Relaxed point defects in MnLi2N2 (Ibam)

Each is one defect in a periodic cell, named by the atoms that it adds and removes. Nearby atoms may have rearranged, and its site needn't be the most stable one. Unless it was free, the lattice is the bulk crystal's, which may come from another functional.

One interstitial H atom (HLi24Mn12N24, net moment 1 μB), relaxed in r2SCAN with the lattice free:
61
Lattice="2.404 4.219 -7.3648 -2.404 -4.2181 -7.3642 -9.7187 0.06 0" pbc="T T T"
Mn -9.728 0.017 -13.515
Mn -4.831 0.063 -13.499
N -8.822 -0.955 -12.276
N -3.943 -0.959 -12.286
N -0.91 0.978 -12.289
N -5.759 1.052 -12.273
Li -2.421 -1.605 -11.096
Mn -0.012 -0.011 -11.057
Mn -4.854 0.053 -11.053
Li -7.304 1.662 -11.061
Li -2.431 1.656 -11.058
Li -7.291 -1.581 -11.038
N -0.9 -1.037 -9.839
N -5.756 -0.946 -9.819
N -3.945 1.046 -9.839
N -8.856 1.063 -9.819
Li -2.382 -1.767 -8.693
Li -9.688 -2.56 -8.599
Li -4.805 -2.537 -8.588
Li -7.278 -1.562 -8.581
Mn -0.038 -0.013 -8.601
Mn -4.91 0.112 -8.609
Li -7.32 1.678 -8.617
Li -2.448 1.729 -8.609
Li -0.027 2.599 -8.601
Li -4.89 2.721 -8.584
N -11.226 -3.2 -7.381
N -6.348 -3.126 -7.356
N -3.85 -1.008 -7.441
N -8.827 -0.935 -7.372
H -2.997 -0.419 -7.39
N -0.993 0.959 -7.372
N -5.77 1.13 -7.427
N 1.488 3.182 -7.379
N -3.334 3.283 -7.356
Li -9.682 -2.572 -6.154
Mn -0.04 -0.015 -6.151
Li -7.311 1.66 -6.161
Li -0.034 2.595 -6.151
Li -4.833 -2.556 -6.107
Li -2.391 -1.762 -6.082
Li -7.27 -1.567 -6.118
Mn -4.912 0.078 -6.125
Li -2.47 1.713 -6.102
Li -4.868 2.677 -6.11
N -5.69 -1.041 -4.874
N -0.906 -1.038 -4.917
N -8.852 1.06 -4.937
N -4.031 1.137 -4.866
Li -7.249 -1.586 -3.673
Li -2.423 -1.596 -3.658
Mn -0.014 -0.011 -3.699
Mn -4.853 0.051 -3.667
Li -7.3 1.65 -3.695
Li -2.476 1.662 -3.665
N -8.82 -0.955 -2.481
N -0.919 0.978 -2.471
N -3.925 -0.937 -2.432
N -5.779 1.035 -2.442
Mn -9.733 0.02 -1.246
Mn -4.832 0.068 -1.215
